Relaxed structures from a DFT study of a stack of amorphous SiO2 on β-Ga2O3(010)

They can include metastable forms and reference structures, such as a clean host or a free molecule. Learned potentials proposed many of the starting structures, and made any amorphous part.

A periodic cell (Ga64O176Si40), relaxed in r2SCAN:
280
Lattice="12.2476 0 0 -2.7362 11.2917 0 0 0 24.9266" pbc="T T T"
O 1.224 3.097 0.137
O 9.947 2.728 0.446
O 8.759 5.131 0.357
Ga 6.737 5.102 0.541
Ga 9.791 6.731 0.476
O 7.641 10.502 0.532
Ga 0.225 4.538 0.59
Ga 4.115 0.921 0.681
O 6.11 1.358 0.829
O 5.249 4.19 0.778
O 4.604 7.041 0.799
O 8.407 8.063 0.771
O 3.976 9.621 0.788
O 1.126 6.104 0.886
O 2.219 0.665 1.014
O 0.541 8.798 0.999
Ga 5.57 10.376 0.987
Ga -2.152 11.207 0.995
Ga 2.888 6.407 1.218
O -1.499 6.817 2.054
O -0.718 4.131 2.18
Ga 0.415 7.448 2.222
Ga 2.896 9.545 2.22
O -2.227 9.784 2.186
O -0.004 1.18 2.299
Ga 4.46 3.834 2.308
O 6.94 5.903 2.289
Ga 7.093 1.542 2.41
O 3.779 2.13 2.363
O 7.833 3.234 2.376
Ga 9.752 3.407 2.391
Ga 5.669 7.214 2.41
O 6.335 8.942 2.355
O 1.785 10.96 2.359
O 8.364 0.201 2.501
Ga 1.877 1.779 2.457
O 3.153 5.131 2.511
O 2.44 7.713 2.51
Ga 8.272 9.083 2.481
Ga 0.28 4.308 3.748
O 9.25 4.823 3.74
Ga 9.88 6.571 3.704
Ga -1.077 9.941 3.704
Ga 11.236 0.893 3.781
O 10.017 2.259 3.83
O 1.533 2.977 3.845
Ga 7.242 4.577 3.766
O 0.865 6.063 3.84
O 0.045 8.511 3.79
O 3.959 9.646 3.83
O 2.273 0.408 3.888
Ga 4.3 0.682 3.889
O 6.115 1.315 3.93
O 5.416 4.001 3.894
O 4.73 6.931 3.935
O 8.599 7.886 3.851
Ga 5.78 10.219 3.936
O 7.827 10.439 3.865
Ga 2.874 6.331 4.01
O -0.047 1.095 5.343
Ga 1.785 1.707 5.35
O 7.755 3.198 5.347
O -0.695 4.046 5.29
O 7.027 5.709 5.35
O -1.459 6.732 5.3
O -2.051 9.711 5.293
Ga 7.135 1.45 5.444
O 3.768 1.982 5.381
Ga 9.722 3.441 5.354
Ga 4.398 3.748 5.424
Ga 5.785 7.053 5.444
Ga 0.368 7.355 5.353
O 2.356 7.625 5.416
O 6.347 8.842 5.37
Ga 8.357 9.104 5.379
Ga 2.976 9.392 5.352
O 1.73 10.738 5.402
O 8.345 0.072 5.451
O 3.145 5.102 5.453
O 9.961 2.191 6.812
O 1.554 2.876 6.836
Ga 0.33 4.235 6.804
O 9.229 4.718 6.817
Ga 9.774 6.496 6.827
O 8.569 7.881 6.83
Ga -1.056 9.869 6.845
O 2.29 0.353 6.892
Ga 4.266 0.608 6.933
Ga 11.198 0.853 6.862
O 6.084 1.191 6.931
Ga 7.225 4.485 6.864
O 0.897 5.994 6.889
O 0.128 8.477 6.906
O 3.957 9.551 6.91
Ga 5.808 10.121 6.909
O 7.839 10.391 6.877
O 5.377 3.912 6.98
Ga 2.917 6.259 6.98
O 4.782 6.845 6.966
Ga 1.787 1.668 8.301
O 7.736 3.077 8.329
Ga 9.742 3.321 8.319
O -0.675 3.941 8.306
Ga 8.334 9.067 8.34
O 8.312 0.036 8.417
O -0.018 0.981 8.384
O 7.105 5.671 8.389
O -1.495 6.628 8.387
Ga 0.35 7.229 8.428
O 2.347 7.571 8.422
O 6.326 8.809 8.394
Ga 2.946 9.336 8.444
O -2.062 9.62 8.376
Ga 7.049 1.361 8.484
O 3.763 1.962 8.473
O 3.141 5.058 8.471
Ga 5.828 6.994 8.505
O 1.716 10.706 8.489
Ga 4.439 3.753 8.613
O 10.08 2.08 9.827
O 1.446 2.753 9.814
Ga 0.28 4.162 9.839
O 9.325 4.554 9.754
O 8.513 7.786 9.757
Ga 11.262 0.732 9.937
Ga 7.365 4.354 9.88
O 0.885 5.884 9.927
Ga 9.719 6.378 9.891
Ga -1.086 9.691 9.935
Ga 5.792 10.129 9.858
O 7.813 10.343 9.873
O 2.259 0.175 9.964
Ga 4.202 0.635 10.002
O 6.018 1.182 10.01
Ga 2.888 6.278 9.97
O 4.784 6.878 9.995
O -0.067 8.212 10.02
O 3.938 9.595 9.966
O 5.518 4.1 10.082
O 7.859 3.088 11.236
Ga 1.761 1.619 11.267
Ga 9.731 3.177 11.303
O 3.481 5.059 11.348
O 2.377 7.541 11.323
Ga 8.121 8.744 11.297
O 3.604 1.846 11.411
O -0.644 3.797 11.424
Ga 5.308 5.743 11.367
O 7.241 5.709 11.392
O 9.905 9.565 11.384
O 8.167 0.113 11.482
O 6.294 9.136 11.499
O 0.05 0.81 11.595
Ga 6.989 1.542 11.557
Ga 0.579 7.138 11.643
Ga 3.063 9.194 11.566
O 9.862 6.159 11.699
O 1.606 10.38 11.777
Ga 3.458 3.495 12.168
O 1.649 3.14 12.545
Si 8.422 6.238 12.48
Si -2.256 10.753 12.487
Si 5.556 10.16 12.572
O -0.043 8.489 12.714
Si 0.303 4.111 12.774
O 0.599 5.662 12.766
O 8.137 7.77 12.833
O 9.821 2.287 12.892
O -0.71 11.061 12.859
O 5.906 1.525 12.98
O 4.139 9.561 12.972
Si 0.544 9.943 12.968
O 5.094 6.269 13.124
O 4.607 3.747 13.706
O 9.037 10.421 13.7
O 8.51 5.299 13.787
O 6.433 10.629 13.82
O -0.382 3.448 14.073
Si 5.74 2.535 14.18
Si 10.53 2.545 14.301
Si 4.549 5.387 14.316
O 1.072 9.996 14.499
O 7.095 3.27 14.55
Si 7.789 10.859 14.657
O 3.003 5.528 14.806
O 10.801 1.11 15.026
Si 8.297 4.252 14.991
O 9.603 3.39 15.311
O 5.087 1.815 15.444
O 5.53 5.427 15.57
O 1.302 7.505 15.594
Si 1.262 9.125 15.85
O 7.7 9.914 15.945
Si 2.333 6.328 16.067
O 7.932 4.969 16.384
O 7.056 7.398 16.41
O 2.674 9.557 16.504
O 5.193 9.237 16.586
Si 6.633 5.877 16.661
O 3.602 7.099 16.739
Si 6.757 8.924 16.801
Si 4.64 2.009 16.969
O 0.146 9.501 16.964
O 3.118 1.482 17.055
O 1.632 5.274 17.11
Si 3.822 8.652 17.176
O 4.709 3.569 17.411
O 5.588 1.177 17.983
O 6.11 5.601 18.173
O 0.818 1.899 18.299
O 10.54 2.174 18.386
O 7.007 9.081 18.372
O 8.785 10.991 18.444
Si 2.335 1.402 18.466
O 7.984 2.022 18.527
Si -0.009 9.693 18.568
Si 5.272 4.339 18.738
Si 1.089 5.481 18.651
O -0.523 5.397 18.75
O 3.714 8.629 18.797
Si 11.74 1.239 18.91
O 1.59 6.979 18.958
O -1.151 8.66 19.024
O -0.47 11.178 18.967
Si 6.527 1.744 19.179
Si 9.27 2.694 19.234
O 9.388 4.299 19.356
O 1.345 9.471 19.427
Si 7.863 9.997 19.354
O 3.11 2.341 19.519
O 6.072 3.243 19.625
Si 2.362 8.227 19.608
O 4.091 4.821 19.722
O 1.604 4.451 19.804
Si 10.56 5.287 19.874
O 9.834 6.693 20.128
Si 2.988 3.762 20.3
Si 10.15 8.256 20.252
O 8.758 9.035 20.262
O 6.918 10.855 20.345
O 6.467 0.715 20.412
O 11.678 1.18 20.548
O 9.283 2.132 20.756
O 2.653 7.838 21.133
Si 10.187 0.86 21.192
O -0.995 4.867 21.296
O -1.392 8.642 21.653
Si 5.757 0.387 21.838
O 4.243 0.942 21.82
O 3.215 3.414 21.864
O 3.231 10.113 22.17
Si 2.86 8.587 22.545
O 10.086 0.592 22.734
Si 3.439 2.017 22.761
O -0.237 2.883 22.839
Si 11.114 4.223 22.756
O 9.532 3.838 22.948
O 6.549 1.228 22.966
O 1.92 1.445 22.965
O 4.084 7.739 23.248
Si -1.869 8.733 23.18
O 1.52 8.445 23.442
O 8.828 9.309 23.354
Si 0.772 2.109 23.847
O 10.348 7.274 23.817
O -0.867 9.72 23.98
O -0.841 5.019 24.137
O 6.388 6.27 24.059
O 4.081 2.22 24.199
Si 5.302 7.43 24.235
O 6.229 8.815 24.297
Si 7.019 1.578 24.425
O 7.502 3.155 24.401
O -0.143 0.879 24.497
Ga 10.207 0.954 24.471
Si 9.017 3.733 24.45
Si 0.711 9.451 24.479
O 1.546 10.793 24.462
Si 7.812 9.104 24.568
O 8.341 0.654 24.776

A periodic cell (Ga64O176Si40), relaxed in HSE06:
280
Lattice="12.2476 0 0 -2.7362 11.2917 0 0 0 24.9266" pbc="T T T"
O 1.216 3.107 0.117
O 9.942 2.741 0.441
O 8.755 5.14 0.352
Ga 6.727 5.1 0.533
Ga 9.771 6.747 0.491
O 7.617 10.508 0.524
Ga 0.222 4.546 0.574
Ga 4.112 0.906 0.682
O 6.116 1.363 0.83
O 5.254 4.178 0.786
O 4.603 7.04 0.787
O 8.403 8.082 0.782
O 4.004 9.623 0.807
O 1.13 6.1 0.897
O 2.219 0.675 1.027
O 0.497 8.78 0.973
Ga 5.584 10.399 0.994
Ga -2.157 11.237 1.018
Ga 2.886 6.419 1.22
O -1.509 6.821 2.06
O -0.716 4.142 2.172
Ga 0.41 7.455 2.216
Ga 2.917 9.557 2.228
O -2.24 9.809 2.195
O 0.007 1.196 2.32
Ga 4.457 3.839 2.311
O 6.925 5.907 2.279
Ga 7.096 1.555 2.409
O 3.783 2.132 2.376
O 7.841 3.24 2.382
Ga 9.755 3.422 2.393
Ga 5.666 7.226 2.399
O 6.34 8.949 2.365
O 1.793 10.963 2.361
O 8.36 0.21 2.51
Ga 1.892 1.776 2.48
O 3.169 5.152 2.512
O 2.434 7.73 2.498
Ga 8.268 9.094 2.493
Ga 0.281 4.317 3.74
O 9.247 4.836 3.738
Ga 9.88 6.581 3.71
Ga -1.084 9.946 3.711
Ga 11.236 0.904 3.79
O 10.028 2.277 3.83
O 1.532 2.984 3.849
Ga 7.241 4.587 3.76
O 0.871 6.069 3.839
O 0.031 8.511 3.785
O 3.963 9.653 3.84
O 2.279 0.409 3.896
Ga 4.309 0.691 3.887
O 6.121 1.325 3.929
O 5.418 4.005 3.893
O 4.731 6.949 3.927
O 8.61 7.902 3.858
Ga 5.782 10.228 3.943
O 7.824 10.453 3.872
Ga 2.876 6.343 4.01
O -0.044 1.1 5.347
O 7.761 3.204 5.349
O -0.692 4.06 5.283
O 7.017 5.713 5.343
O -1.456 6.737 5.302
Ga 0.369 7.363 5.35
O -2.05 9.724 5.301
Ga 7.136 1.46 5.444
Ga 1.787 1.717 5.352
O 3.767 1.994 5.382
Ga 9.725 3.454 5.354
Ga 4.401 3.759 5.422
Ga 5.781 7.062 5.438
O 2.353 7.638 5.41
O 6.351 8.849 5.375
Ga 8.358 9.114 5.387
Ga 2.98 9.4 5.359
O 1.744 10.752 5.4
O 8.335 0.075 5.458
O 3.159 5.121 5.454
O 9.977 2.206 6.811
O 1.544 2.884 6.832
Ga 0.326 4.248 6.8
O 9.231 4.732 6.812
Ga 9.781 6.507 6.83
O 8.583 7.897 6.836
O 2.296 0.361 6.896
Ga 4.27 0.618 6.924
Ga 11.201 0.86 6.862
O 6.085 1.208 6.931
Ga 7.229 4.495 6.858
O 0.902 6.002 6.888
O 0.119 8.481 6.904
O 3.954 9.557 6.917
Ga -1.057 9.877 6.854
Ga 5.806 10.125 6.914
O 7.837 10.401 6.879
O 5.38 3.92 6.975
Ga 2.919 6.272 6.981
O 4.785 6.857 6.963
Ga 1.781 1.684 8.292
O 7.745 3.081 8.322
Ga 9.749 3.329 8.318
O -0.669 3.954 8.306
Ga 8.337 9.08 8.345
O 8.298 0.034 8.422
O -0.014 0.983 8.381
O 7.102 5.675 8.382
O -1.494 6.633 8.391
Ga 0.353 7.235 8.429
O 2.345 7.583 8.42
O 6.326 8.814 8.397
O -2.056 9.63 8.386
Ga 7.05 1.371 8.483
O 3.757 1.984 8.47
O 3.15 5.074 8.467
Ga 5.827 7 8.502
Ga 2.947 9.348 8.454
O 1.73 10.73 8.483
Ga 4.446 3.773 8.606
O 9.326 4.559 9.747
O 10.102 2.091 9.824
O 1.434 2.749 9.813
Ga 0.281 4.167 9.841
O 8.517 7.795 9.758
Ga 11.271 0.733 9.934
Ga 7.371 4.355 9.871
O 0.893 5.885 9.923
Ga 9.711 6.381 9.886
Ga -1.081 9.694 9.945
Ga 5.79 10.131 9.86
O 7.813 10.353 9.861
O 2.272 0.174 9.973
Ga 4.197 0.682 9.97
O 6.017 1.196 10.006
Ga 2.892 6.28 9.973
O 4.788 6.87 9.993
O -0.064 8.215 10.019
O 3.935 9.594 9.978
O 5.528 4.108 10.066
O 7.867 3.082 11.216
Ga 1.763 1.619 11.262
Ga 9.734 3.176 11.298
O 3.493 5.042 11.337
O 2.38 7.539 11.323
Ga 8.126 8.741 11.299
O 3.6 1.858 11.409
O -0.644 3.806 11.424
Ga 5.311 5.733 11.36
O 7.242 5.703 11.387
O 9.897 9.574 11.386
O 8.15 0.116 11.483
O 6.311 9.161 11.5
O 0.059 0.807 11.591
Ga 6.983 1.551 11.557
Ga 0.586 7.141 11.644
Ga 3.063 9.192 11.583
O 9.853 6.16 11.69
O 1.609 10.355 11.824
Ga 3.448 3.497 12.19
O 1.642 3.139 12.545
Si 8.42 6.232 12.472
Si -2.258 10.755 12.493
Si 5.559 10.17 12.571
O -0.062 8.476 12.713
Si 0.3 4.113 12.774
O 0.602 5.659 12.758
O 8.133 7.76 12.826
O 9.824 2.31 12.896
O -0.715 11.049 12.867
O 5.914 1.554 12.986
O 4.159 9.547 12.975
Si 0.53 9.923 12.984
O 5.094 6.248 13.119
O 4.6 3.747 13.726
O 9.03 10.434 13.704
O 8.509 5.289 13.772
O 6.434 10.654 13.812
O -0.382 3.459 14.077
Si 5.741 2.543 14.196
Si 10.529 2.561 14.304
Si 4.552 5.388 14.323
O 1.032 9.97 14.519
O 7.088 3.284 14.578
Si 7.783 10.877 14.656
O 3.007 5.533 14.806
O 10.799 1.125 15.023
Si 8.297 4.266 14.992
O 9.601 3.403 15.312
O 5.093 1.809 15.451
O 5.529 5.444 15.576
O 1.285 7.483 15.601
Si 1.23 9.099 15.862
O 7.673 9.932 15.943
Si 2.33 6.321 16.068
O 7.942 5.007 16.372
O 7.04 7.419 16.426
O 2.638 9.547 16.509
O 5.16 9.242 16.56
Si 6.634 5.893 16.663
O 3.587 7.102 16.738
Si 6.723 8.945 16.793
Si 4.648 1.999 16.976
O 0.113 9.459 16.973
O 3.128 1.471 17.062
O 1.643 5.258 17.106
Si 3.799 8.654 17.167
O 4.721 3.556 17.416
O 5.598 1.169 17.985
O 6.117 5.592 18.171
O 0.824 1.858 18.304
O 10.548 2.101 18.379
O 6.939 9.121 18.363
Si 2.345 1.378 18.469
O 7.999 1.978 18.53
O 8.807 10.935 18.475
Si 1.108 5.456 18.647
Si -0.036 9.661 18.574
Si 5.291 4.326 18.738
O -0.501 5.368 18.743
O 3.697 8.634 18.787
Si 11.755 1.187 18.918
O 1.611 6.945 18.967
O -1.196 8.651 19.025
O -0.457 11.156 18.967
Si 6.539 1.73 19.179
Si 9.291 2.646 19.224
O 9.421 4.249 19.323
O 1.313 9.424 19.429
Si 7.842 9.964 19.361
O 3.119 2.317 19.522
O 6.109 3.237 19.61
Si 2.358 8.21 19.605
O 4.115 4.79 19.732
O 1.627 4.426 19.793
Si 10.575 5.247 19.854
O 9.832 6.641 20.099
Si 10.109 8.207 20.237
O 8.693 8.937 20.237
Si 3.005 3.737 20.299
O 6.459 0.716 20.421
O 6.93 10.832 20.366
O 11.692 1.149 20.553
O 9.304 2.11 20.752
O 2.666 7.841 21.128
Si 10.203 0.84 21.196
O -0.99 4.836 21.279
O -1.445 8.6 21.637
Si 5.757 0.386 21.847
O 4.242 0.928 21.834
O 3.223 3.396 21.863
O 3.236 10.113 22.174
Si 2.873 8.586 22.539
O 10.096 0.583 22.736
Si 11.113 4.212 22.744
Si 3.435 2.005 22.766
O -0.256 2.862 22.837
O 9.529 3.846 22.946
O 6.546 1.228 22.972
O 1.912 1.447 22.965
O 4.096 7.738 23.234
Si -1.875 8.72 23.172
O 1.543 8.434 23.444
O 8.833 9.311 23.368
Si 0.765 2.11 23.844
O 10.34 7.277 23.837
O -0.843 9.708 23.919
O 6.377 6.256 24.05
O -0.826 5.019 24.108
O 4.073 2.203 24.203
Si 5.306 7.424 24.224
O 6.238 8.797 24.285
Si 7.019 1.589 24.425
O 7.503 3.164 24.397
Si 9.015 3.746 24.447
O -0.147 0.887 24.514
Ga 10.204 0.967 24.464
Si 0.709 9.435 24.462
O 1.546 10.773 24.477
Si 7.808 9.109 24.57
O 8.343 0.673 24.779
